Relaxed structures from a DFT study of C on As's site in InGaAs2 (P-4m2)

They can include metastable forms and reference structures, such as a clean host or a free molecule. Learned potentials proposed many of the starting structures, and made any amorphous part.

A periodic cell (As127CGa64In64, charge -1), relaxed in HSE06:
256
Lattice="-16.6389 0 11.8529 16.6389 0 11.8529 0 16.6389 -11.8529" pbc="T T T"
As -0.001 14.636 -10.274
Ga -2.055 14.575 -8.883
Ga 2.054 14.575 -8.883
In 0 8.308 -5.916
In -4.156 12.481 -5.927
In -0.001 12.475 -5.925
In 4.154 12.481 -5.927
In -0.001 16.621 -5.948
As -4.146 14.583 -4.36
As 4.144 14.583 -4.36
As 0 6.228 -4.32
As -4.158 10.398 -4.33
As -0.001 10.394 -4.328
As 4.157 10.398 -4.33
As -8.319 14.565 -4.336
As -0.001 14.557 -4.331
As 8.318 14.565 -4.336
Ga -6.238 10.399 -2.963
Ga -2.079 10.389 -2.957
Ga 2.078 10.388 -2.957
Ga 6.237 10.399 -2.962
Ga -10.403 14.567 -2.962
Ga -6.228 14.571 -2.981
Ga -2.081 14.558 -2.968
Ga 2.079 14.557 -2.968
Ga 6.227 14.571 -2.981
Ga 10.403 14.567 -2.962
Ga -2.052 6.197 -2.912
Ga 2.051 6.197 -2.912
As -2.079 8.308 -1.588
As 2.078 8.308 -1.588
As -6.235 12.488 -1.604
As -2.081 12.476 -1.596
As 2.079 12.475 -1.596
As 6.234 12.487 -1.604
As 2.004 4.126 -1.513
In -4.159 8.306 0.008
In -0.001 8.26 0.008
In 4.158 8.306 0.008
In -12.481 12.493 0.008
In -8.317 12.483 -0.004
In -4.16 12.478 0
In -0.001 12.459 0.003
In 4.159 12.478 0
In 8.316 12.483 -0.004
In 12.48 12.493 0.008
In -0.001 16.635 -0.001
In 0 0.304 0.254
In -0.001 3.856 0.254
As -4.025 2.08 1.613
C -0.001 2.08 1.609
As 4.023 2.08 1.614
As -8.317 6.238 1.594
As -4.146 6.225 1.594
As -0.001 6.163 1.579
As 4.145 6.225 1.594
As 8.316 6.238 1.595
As -12.481 10.402 1.595
As -8.32 10.4 1.594
As -4.159 10.397 1.595
As -0.001 10.367 1.59
As 4.158 10.397 1.595
As 8.319 10.4 1.594
As 12.48 10.402 1.595
As -0.001 14.55 1.593
As -12.494 14.573 1.594
As -8.323 14.562 1.595
As -4.161 14.561 1.595
As 4.16 14.561 1.595
As 8.322 14.562 1.594
As 12.493 14.574 1.593
Ga -1.699 2.079 2.737
Ga 1.697 2.08 2.737
Ga -6.149 2.08 2.943
Ga 6.148 2.08 2.944
Ga -10.397 6.238 2.964
Ga -6.225 6.239 2.953
Ga -2.055 6.223 2.97
Ga 2.054 6.223 2.97
Ga 6.223 6.239 2.953
Ga 10.396 6.238 2.964
Ga -14.562 10.403 2.966
Ga -10.403 10.397 2.967
Ga -6.237 10.402 2.967
Ga -2.078 10.395 2.966
Ga 2.077 10.395 2.966
Ga 6.236 10.402 2.967
Ga 10.402 10.398 2.967
Ga 14.561 10.403 2.966
Ga -10.416 14.56 2.953
Ga -6.243 14.561 2.965
Ga -2.08 14.56 2.966
Ga 2.079 14.56 2.965
Ga 6.242 14.561 2.964
Ga 10.415 14.561 2.953
As -2.031 0.055 4.258
As 2.029 0.055 4.258
As -2.031 4.104 4.258
As 2.029 4.104 4.258
As -6.22 4.157 4.32
As 6.219 4.157 4.32
As -10.408 8.315 4.34
As -6.238 8.319 4.33
As -2.078 8.316 4.33
As 2.077 8.316 4.33
As 6.237 8.319 4.33
As 10.407 8.315 4.34
As -14.562 12.483 4.33
As -10.402 12.481 4.33
As -6.232 12.485 4.34
As -2.078 12.481 4.335
As 2.077 12.481 4.335
As 6.231 12.485 4.34
As 10.401 12.481 4.33
As 14.561 12.483 4.329
In -8.302 0.005 5.916
In -4.107 0.027 5.87
In 4.105 0.026 5.871
In 8.301 0.005 5.917
In -4.106 4.133 5.87
In 4.105 4.133 5.87
In -12.478 4.154 5.935
In -8.302 4.156 5.916
In -0.001 4.177 5.905
In 8.301 4.156 5.916
In 12.477 4.154 5.935
In -12.49 8.303 5.944
In -8.319 8.317 5.925
In -4.156 8.318 5.926
In -0.001 8.324 5.927
In 4.155 8.318 5.926
In 8.318 8.318 5.925
In 12.489 8.303 5.944
In -8.321 12.482 5.925
In -4.15 12.496 5.944
In 0 12.491 5.937
In 4.149 12.496 5.944
In 8.32 12.482 5.925
As -12.489 2.08 7.537
As -8.316 2.08 7.517
As -4.147 2.08 7.506
As -0.001 2.08 7.498
As 4.145 2.08 7.505
As 8.314 2.08 7.517
As 12.488 2.08 7.536
As -12.502 6.221 7.549
As -8.319 6.235 7.518
As -4.146 6.216 7.493
As -0.001 6.242 7.522
As 4.145 6.216 7.493
As 8.319 6.235 7.517
As 12.501 6.222 7.549
As -8.32 10.4 7.521
As -4.158 10.401 7.522
As 0 10.405 7.524
As 4.157 10.401 7.522
As 8.319 10.4 7.521
As -4.138 14.577 7.549
As 0 14.571 7.533
As 4.137 14.578 7.549
Ga -14.561 2.08 8.935
Ga -10.399 2.08 8.888
Ga -6.23 2.08 8.876
Ga -2.068 2.08 8.876
Ga 2.067 2.08 8.876
Ga 6.228 2.08 8.876
Ga 10.398 2.08 8.888
Ga 14.561 2.08 8.934
Ga -10.404 6.232 8.891
Ga -6.229 6.229 8.872
Ga -2.081 6.241 8.885
Ga 2.079 6.241 8.884
Ga 6.227 6.229 8.872
Ga 10.403 6.233 8.891
Ga -6.239 10.401 8.89
Ga -2.079 10.41 8.895
Ga 2.078 10.41 8.895
Ga 6.238 10.401 8.89
Ga -2.052 14.602 8.941
Ga 2.051 14.602 8.941
As -6.235 8.312 10.249
As 6.234 8.312 10.248
As -10.407 0.003 10.261
As -6.24 0.004 10.254
As -2.08 0.001 10.254
As 2.078 0.001 10.254
As 6.239 0.004 10.253
As 10.406 0.003 10.261
As 14.634 4.126 10.339
As -10.407 4.157 10.262
As -6.24 4.156 10.254
As -2.08 4.159 10.254
As 2.078 4.159 10.254
As 6.239 4.156 10.253
As 10.406 4.157 10.261
As -10.402 8.317 10.258
As -2.081 8.323 10.257
As 2.08 8.323 10.257
As 10.401 8.318 10.258
As -6.238 12.482 10.258
As -2.079 12.491 10.265
As 2.078 12.491 10.265
As 6.238 12.482 10.258
In -12.498 0.028 11.85
In 4.159 0.002 11.85
In 12.497 0.028 11.849
In -12.498 4.132 11.85
In 12.497 4.132 11.849
In 4.159 4.158 11.85
In -8.317 8.316 11.849
In 8.316 8.316 11.849
In -8.325 0.006 11.851
In -4.16 0.002 11.85
In 8.324 0.006 11.85
In -8.325 4.155 11.851
In -4.16 4.158 11.85
In -0.001 4.164 11.852
In 8.324 4.155 11.85
In -4.16 8.321 11.853
In 0 8.34 11.855
In 4.159 8.321 11.853
In 0 12.538 11.86
As 0 2.08 13.448
As 4.174 2.08 13.45
As -4.161 6.239 13.448
As 0 6.249 13.446
As 4.16 6.239 13.447
As 0 10.431 13.443
As -8.366 2.08 13.453
As -4.175 2.08 13.45
As 8.365 2.08 13.453
Ga -6.268 2.08 14.814
Ga -2.087 2.08 14.817
Ga 2.086 2.08 14.817
Ga 6.267 2.08 14.814
Ga -2.08 6.239 14.818
Ga 2.079 6.239 14.818
As -10.42 0.003 16.173
As -6.245 0.002 16.188
As -2.08 0.002 16.188
As 2.08 0.001 16.188
As 6.244 0.002 16.187
As 10.419 0.003 16.172
As -6.245 4.159 16.188
As -2.08 4.159 16.188
As 2.08 4.159 16.188
As 6.244 4.159 16.187
As -2.078 8.318 16.187
As 2.077 8.318 16.188
In -4.162 0.006 17.788
In 0 0.014 17.791
In 4.161 0.006 17.788
In 0 4.146 17.791
As 0 2.08 19.397
As -2.005 0.034 22.192
As 2.004 0.034 22.192

A periodic cell (As127CGa64In64, charge -1), relaxed in DD-r2SCAN (8% exact exchange):
256
Lattice="-16.578 0 11.8196 16.578 0 11.8196 0 16.578 -11.8196" pbc="T T T"
As -0.001 14.581 -10.241
Ga -2.048 14.522 -8.858
Ga 2.047 14.522 -8.858
In -0.001 8.278 -5.899
In -4.141 12.435 -5.91
In -0.001 12.43 -5.908
In 4.139 12.435 -5.91
In -0.001 16.56 -5.929
As -0.001 6.205 -4.304
As -4.143 10.36 -4.314
As -0.001 10.356 -4.312
As 4.141 10.36 -4.314
As -8.289 14.511 -4.319
As -4.131 14.529 -4.343
As -0.001 14.503 -4.314
As 4.129 14.529 -4.343
As 8.288 14.511 -4.319
Ga -6.216 10.36 -2.954
Ga 6.214 10.36 -2.954
Ga -10.365 14.513 -2.954
Ga -6.206 14.517 -2.972
Ga -2.073 14.504 -2.959
Ga 2.072 14.504 -2.959
Ga 6.205 14.517 -2.972
Ga 10.364 14.513 -2.954
Ga -2.045 6.174 -2.904
Ga 2.044 6.174 -2.904
Ga -2.071 10.351 -2.949
Ga 2.07 10.351 -2.949
As -2.072 8.278 -1.587
As 2.07 8.278 -1.587
As -6.212 12.441 -1.603
As -2.073 12.43 -1.594
As 2.072 12.43 -1.594
As 6.211 12.441 -1.603
In -0.001 8.23 0.007
In -4.144 8.276 0.008
In 4.142 8.276 0.008
In -12.435 12.447 0.008
In -8.287 12.437 -0.004
In -4.145 12.432 0.001
In -0.001 12.413 0.003
In 4.144 12.432 0.001
In 8.285 12.437 -0.004
In 12.434 12.446 0.008
In -0.001 16.573 0
In -0.001 0.3 0.252
In -0.001 3.844 0.252
As -4.011 2.072 1.611
C -0.001 2.072 1.612
As 4.01 2.072 1.611
As -0.001 6.141 1.579
As -8.287 6.215 1.594
As -4.131 6.202 1.593
As 4.13 6.202 1.593
As 8.286 6.215 1.594
As -0.001 10.329 1.59
As -12.435 10.364 1.595
As -8.29 10.361 1.594
As -4.144 10.359 1.595
As 4.143 10.359 1.595
As 8.288 10.361 1.594
As 12.434 10.363 1.595
As -12.448 14.52 1.593
As -8.292 14.508 1.594
As -4.146 14.507 1.595
As -0.001 14.496 1.593
As 4.144 14.507 1.595
As 8.291 14.508 1.594
As 12.447 14.52 1.593
Ga -1.696 2.072 2.732
Ga 1.695 2.072 2.732
Ga -6.126 2.072 2.935
Ga 6.125 2.072 2.935
Ga -6.202 6.215 2.946
Ga 6.201 6.215 2.946
Ga -10.377 14.507 2.946
Ga 10.376 14.507 2.946
Ga -10.359 6.215 2.957
Ga -2.048 6.2 2.962
Ga 2.047 6.2 2.962
Ga 10.358 6.215 2.957
Ga -14.509 10.366 2.958
Ga -10.365 10.359 2.959
Ga -6.214 10.363 2.959
Ga -2.07 10.357 2.958
Ga 2.069 10.357 2.958
Ga 6.213 10.363 2.959
Ga 10.364 10.359 2.959
Ga 14.508 10.366 2.958
Ga -6.22 14.507 2.957
Ga -2.072 14.506 2.958
Ga 2.071 14.506 2.958
Ga 6.219 14.507 2.957
As -2.023 0.054 4.244
As 2.022 0.054 4.244
As -2.023 4.09 4.244
As 2.022 4.09 4.244
As -6.197 4.142 4.305
As 6.196 4.142 4.305
As -10.37 8.284 4.325
As -6.216 8.287 4.315
As -2.071 8.285 4.314
As 2.07 8.285 4.314
As 6.214 8.287 4.315
As 10.369 8.284 4.325
As -14.508 12.438 4.314
As -10.364 12.435 4.315
As -6.209 12.438 4.325
As -2.071 12.434 4.319
As 2.069 12.434 4.319
As 6.208 12.438 4.325
As 10.362 12.435 4.315
As 14.507 12.438 4.314
In -8.271 0.004 5.9
In -4.091 0.026 5.855
In 4.09 0.026 5.855
In 8.27 0.004 5.9
In -12.432 4.139 5.919
In -8.271 4.14 5.9
In -4.091 4.118 5.855
In 4.09 4.118 5.855
In 8.27 4.14 5.9
In 12.431 4.139 5.919
In -0.001 4.162 5.89
In -12.444 8.272 5.928
In -8.289 8.287 5.909
In -4.141 8.287 5.909
In -0.001 8.292 5.911
In 4.139 8.287 5.91
In 8.287 8.287 5.909
In 12.443 8.272 5.928
In -8.291 12.436 5.909
In -4.135 12.45 5.928
In -0.001 12.444 5.92
In 4.134 12.45 5.928
In 8.289 12.436 5.909
As -12.443 2.072 7.519
As -8.285 2.072 7.5
As -4.132 2.072 7.489
As -0.001 2.072 7.482
As 4.131 2.072 7.489
As 8.284 2.072 7.5
As 12.442 2.072 7.519
As -12.456 6.199 7.532
As -8.289 6.211 7.5
As -4.131 6.193 7.477
As -0.001 6.219 7.506
As 4.129 6.193 7.477
As 8.288 6.211 7.5
As 12.455 6.199 7.532
As -8.29 10.361 7.504
As -4.143 10.363 7.505
As -0.001 10.366 7.507
As 4.142 10.363 7.505
As 8.288 10.361 7.504
As -4.123 14.524 7.532
As -0.001 14.517 7.515
As 4.122 14.524 7.532
Ga -6.206 6.205 8.848
Ga 6.205 6.205 8.848
Ga -14.509 2.072 8.909
Ga -10.361 2.072 8.863
Ga -6.207 2.072 8.852
Ga -2.061 2.072 8.852
Ga 2.06 2.072 8.852
Ga 6.206 2.072 8.852
Ga 10.36 2.072 8.863
Ga 14.507 2.072 8.909
Ga -10.365 6.209 8.866
Ga -2.073 6.218 8.861
Ga 2.072 6.218 8.861
Ga 10.364 6.209 8.866
Ga -6.216 10.362 8.866
Ga -2.071 10.371 8.871
Ga 2.07 10.371 8.871
Ga 6.214 10.362 8.866
Ga -2.045 14.548 8.916
Ga 2.044 14.548 8.916
As -10.369 0.003 10.228
As -6.217 0.004 10.222
As -2.072 0.001 10.223
As 2.071 0.001 10.223
As 6.216 0.004 10.222
As 10.367 0.003 10.228
As -10.369 4.142 10.228
As -6.217 4.141 10.222
As -2.072 4.143 10.223
As 2.071 4.143 10.223
As 6.216 4.141 10.222
As 10.367 4.142 10.228
As -10.363 8.287 10.226
As -6.212 8.281 10.217
As -2.073 8.293 10.225
As 2.072 8.293 10.225
As 6.211 8.281 10.217
As 10.362 8.287 10.226
As -6.216 12.436 10.226
As -2.072 12.444 10.232
As 2.07 12.444 10.232
As 6.214 12.436 10.226
As -14.581 4.111 10.306
As 14.579 4.111 10.306
In -12.452 0.027 11.816
In -8.294 0.005 11.818
In -4.145 0.002 11.818
In 4.144 0.002 11.818
In 8.293 0.005 11.818
In 12.451 0.027 11.816
In -12.452 4.117 11.816
In -8.294 4.139 11.818
In -4.145 4.142 11.818
In -0.001 4.149 11.82
In 4.144 4.142 11.818
In 8.293 4.139 11.818
In 12.451 4.117 11.816
In -8.287 8.285 11.816
In -4.145 8.291 11.82
In -0.001 8.309 11.823
In 4.144 8.291 11.82
In 8.285 8.285 11.816
In -0.001 12.492 11.827
As -8.336 2.072 13.419
As -4.16 2.072 13.417
As -0.001 2.072 13.414
As 4.159 2.072 13.417
As 8.334 2.072 13.419
As -4.146 6.216 13.414
As -0.001 6.226 13.413
As 4.145 6.216 13.414
As -0.001 10.393 13.409
Ga -6.246 2.072 14.773
Ga -2.079 2.072 14.776
Ga 2.078 2.072 14.776
Ga 6.245 2.072 14.773
Ga -2.072 6.216 14.777
Ga 2.071 6.216 14.777
As -10.382 0.003 16.124
As -6.223 0.001 16.139
As -2.073 0.001 16.139
As 2.072 0.001 16.139
As 6.221 0.001 16.139
As 10.381 0.003 16.124
As -6.223 4.143 16.139
As -2.073 4.144 16.139
As 2.072 4.144 16.139
As 6.221 4.143 16.139
As -2.071 8.288 16.139
As 2.069 8.288 16.139
In -4.147 0.006 17.738
In -0.001 0.013 17.741
In 4.146 0.006 17.738
In -0.001 4.131 17.741
As -0.001 2.072 19.345
As -1.998 0.033 22.125
As 1.997 0.033 22.125

A periodic cell (As127CGa64In64, charge -1), relaxed in r2SCAN:
256
Lattice="-16.6121 0 11.8449 16.6121 0 11.8449 0 16.6121 -11.8449" pbc="T T T"
As -0.001 14.612 -10.262
Ga -2.052 14.552 -8.877
Ga 2.051 14.552 -8.877
In -0.001 8.295 -5.912
In -4.149 12.461 -5.923
In -0.001 12.455 -5.921
In 4.148 12.461 -5.923
In -0.001 16.594 -5.942
As -4.139 14.559 -4.351
As 4.138 14.559 -4.351
As -0.001 6.218 -4.312
As -4.151 10.381 -4.323
As -0.001 10.378 -4.32
As 4.15 10.381 -4.323
As -8.306 14.541 -4.327
As -0.001 14.533 -4.322
As 8.305 14.541 -4.327
Ga -6.228 10.382 -2.96
Ga -2.076 10.372 -2.955
Ga 2.075 10.372 -2.955
Ga 6.227 10.382 -2.96
Ga -10.387 14.543 -2.96
Ga -6.219 14.547 -2.978
Ga -2.077 14.534 -2.965
Ga 2.076 14.534 -2.965
Ga 6.217 14.547 -2.978
Ga 10.386 14.543 -2.96
Ga -2.049 6.187 -2.91
Ga 2.048 6.187 -2.91
As -2.076 8.295 -1.592
As 2.075 8.295 -1.592
As -6.225 12.467 -1.608
As -2.077 12.455 -1.599
As 2.076 12.455 -1.599
As 6.224 12.467 -1.608
In -0.001 8.247 0.007
In -4.152 8.293 0.008
In 4.151 8.293 0.008
In -0.001 12.438 0.003
In -12.461 12.472 0.008
In -8.304 12.463 -0.004
In -4.154 12.457 0.001
In 4.152 12.457 0.001
In 8.302 12.463 -0.004
In 12.46 12.472 0.008
In -0.001 16.608 0
In -0.001 0.301 0.253
In -0.001 3.852 0.253
As -4.018 2.076 1.616
C -0.001 2.077 1.617
As 4.017 2.076 1.616
As -8.304 6.227 1.599
As -4.139 6.215 1.598
As -0.001 6.154 1.583
As 4.138 6.215 1.598
As 8.303 6.227 1.599
As -12.461 10.385 1.599
As -8.307 10.382 1.598
As -4.153 10.38 1.599
As -0.001 10.35 1.594
As 4.152 10.38 1.599
As 8.305 10.382 1.598
As 12.459 10.385 1.599
As -8.31 14.538 1.599
As -4.154 14.537 1.599
As -0.001 14.526 1.597
As 4.153 14.537 1.599
As 8.308 14.537 1.599
As -12.474 14.55 1.598
As 12.473 14.55 1.598
Ga -1.699 2.076 2.738
Ga 1.697 2.077 2.738
Ga -6.138 2.076 2.942
Ga 6.137 2.076 2.942
Ga -10.38 6.228 2.963
Ga -6.214 6.228 2.952
Ga -2.052 6.213 2.968
Ga 2.051 6.213 2.968
Ga 6.213 6.228 2.952
Ga 10.379 6.228 2.963
Ga -14.539 10.387 2.964
Ga -10.386 10.38 2.965
Ga -6.227 10.384 2.965
Ga -2.074 10.378 2.964
Ga 2.073 10.378 2.964
Ga 6.226 10.384 2.965
Ga 10.385 10.38 2.965
Ga 14.538 10.387 2.964
Ga -10.399 14.537 2.952
Ga -6.233 14.537 2.963
Ga -2.077 14.536 2.964
Ga 2.076 14.536 2.964
Ga 6.232 14.537 2.963
Ga 10.398 14.537 2.952
As -2.027 0.055 4.251
As 2.026 0.055 4.251
As -2.027 4.098 4.251
As 2.026 4.098 4.251
As -6.21 4.15 4.313
As 6.209 4.15 4.313
As -10.391 8.301 4.333
As -6.228 8.305 4.323
As -2.075 8.302 4.322
As 2.074 8.302 4.322
As 6.227 8.304 4.323
As 10.39 8.301 4.333
As -14.538 12.463 4.322
As -10.385 12.46 4.323
As -6.222 12.464 4.333
As -2.075 12.46 4.327
As 2.074 12.46 4.327
As 6.221 12.464 4.333
As 10.384 12.46 4.323
As 14.537 12.463 4.322
In -8.288 0.004 5.913
In -4.099 0.026 5.868
In 4.098 0.026 5.868
In 8.287 0.004 5.913
In -12.458 4.147 5.931
In -8.288 4.149 5.913
In -4.099 4.127 5.867
In 4.098 4.127 5.868
In 8.287 4.149 5.913
In 12.457 4.147 5.931
In -0.001 4.171 5.903
In -12.47 8.289 5.94
In -8.306 8.304 5.922
In -4.149 8.304 5.922
In -0.001 8.31 5.924
In 4.148 8.304 5.922
In 8.304 8.304 5.922
In 12.469 8.289 5.94
In -8.308 12.461 5.922
In -4.143 12.476 5.94
In -0.001 12.47 5.933
In 4.142 12.475 5.94
In 8.307 12.461 5.922
As -12.469 2.076 7.536
As -8.302 2.076 7.517
As -4.14 2.076 7.506
As -0.001 2.076 7.498
As 4.139 2.076 7.506
As 8.301 2.076 7.517
As 12.468 2.076 7.537
As -12.482 6.211 7.549
As -8.306 6.224 7.517
As -4.139 6.206 7.494
As -0.001 6.232 7.523
As 4.138 6.206 7.494
As 8.305 6.224 7.517
As 12.481 6.211 7.549
As -8.307 10.383 7.521
As -4.151 10.384 7.522
As -0.001 10.387 7.524
As 4.15 10.384 7.522
As 8.305 10.382 7.521
As -0.001 14.547 7.532
As -4.131 14.554 7.549
As 4.13 14.554 7.549
Ga -14.539 2.076 8.928
Ga -10.382 2.076 8.882
Ga -6.22 2.076 8.871
Ga -2.065 2.076 8.871
Ga 2.064 2.076 8.871
Ga 6.218 2.076 8.871
Ga 10.381 2.076 8.882
Ga 14.537 2.076 8.928
Ga -10.387 6.222 8.885
Ga -6.219 6.218 8.867
Ga -2.077 6.231 8.88
Ga 2.076 6.231 8.88
Ga 6.217 6.218 8.867
Ga 10.386 6.222 8.885
Ga -6.228 10.383 8.885
Ga -2.076 10.393 8.89
Ga 2.074 10.393 8.89
Ga 6.227 10.383 8.885
Ga -2.049 14.578 8.935
Ga 2.048 14.578 8.935
As -10.39 0.003 10.249
As -6.23 0.004 10.242
As -2.076 0.001 10.244
As 2.075 0.001 10.244
As 6.229 0.004 10.243
As 10.389 0.003 10.249
As -6.23 4.149 10.242
As 6.229 4.149 10.243
As -10.39 4.15 10.249
As -2.076 4.152 10.244
As 2.075 4.152 10.244
As 10.389 4.15 10.249
As -10.385 8.304 10.247
As -6.225 8.298 10.237
As -2.077 8.31 10.246
As 2.076 8.31 10.246
As 6.224 8.298 10.237
As 10.384 8.304 10.247
As -6.229 12.461 10.247
As 6.227 12.461 10.247
As -14.611 4.12 10.327
As 14.61 4.12 10.327
As -2.076 12.47 10.253
As 2.075 12.47 10.253
In -12.478 0.028 11.841
In -8.311 0.005 11.843
In -4.153 0.002 11.843
In 4.152 0.002 11.843
In 8.31 0.005 11.843
In 12.477 0.028 11.841
In -12.478 4.125 11.841
In -8.311 4.148 11.843
In 8.31 4.148 11.843
In 12.477 4.125 11.841
In -4.153 4.151 11.843
In -0.001 4.157 11.845
In 4.152 4.151 11.843
In -8.304 8.302 11.841
In -4.154 8.308 11.846
In -0.001 8.327 11.848
In 4.152 8.308 11.846
In 8.302 8.302 11.841
In -0.001 12.518 11.852
As -8.353 2.076 13.449
As -4.169 2.076 13.446
As -0.001 2.076 13.444
As 4.168 2.076 13.446
As 8.352 2.076 13.449
As -4.154 6.228 13.444
As -0.001 6.239 13.442
As 4.153 6.228 13.444
As -0.001 10.415 13.439
Ga -6.259 2.076 14.805
Ga -2.084 2.076 14.808
Ga 2.083 2.076 14.808
Ga 6.258 2.076 14.805
Ga -2.077 6.229 14.809
Ga 2.075 6.229 14.809
As -10.404 0.003 16.158
As -6.236 0.001 16.172
As -2.078 0.001 16.173
As 2.076 0.001 16.173
As 6.234 0.001 16.173
As 10.402 0.003 16.158
As -6.236 4.151 16.172
As -2.078 4.152 16.173
As 2.076 4.152 16.173
As 6.234 4.151 16.172
As -2.075 8.305 16.172
As 2.074 8.305 16.172
In -4.155 0.006 17.776
In -0.001 0.013 17.779
In 4.154 0.006 17.776
In -0.001 4.14 17.779
As -0.001 2.076 19.388
As -2.002 0.033 22.172
As 2.001 0.033 22.172
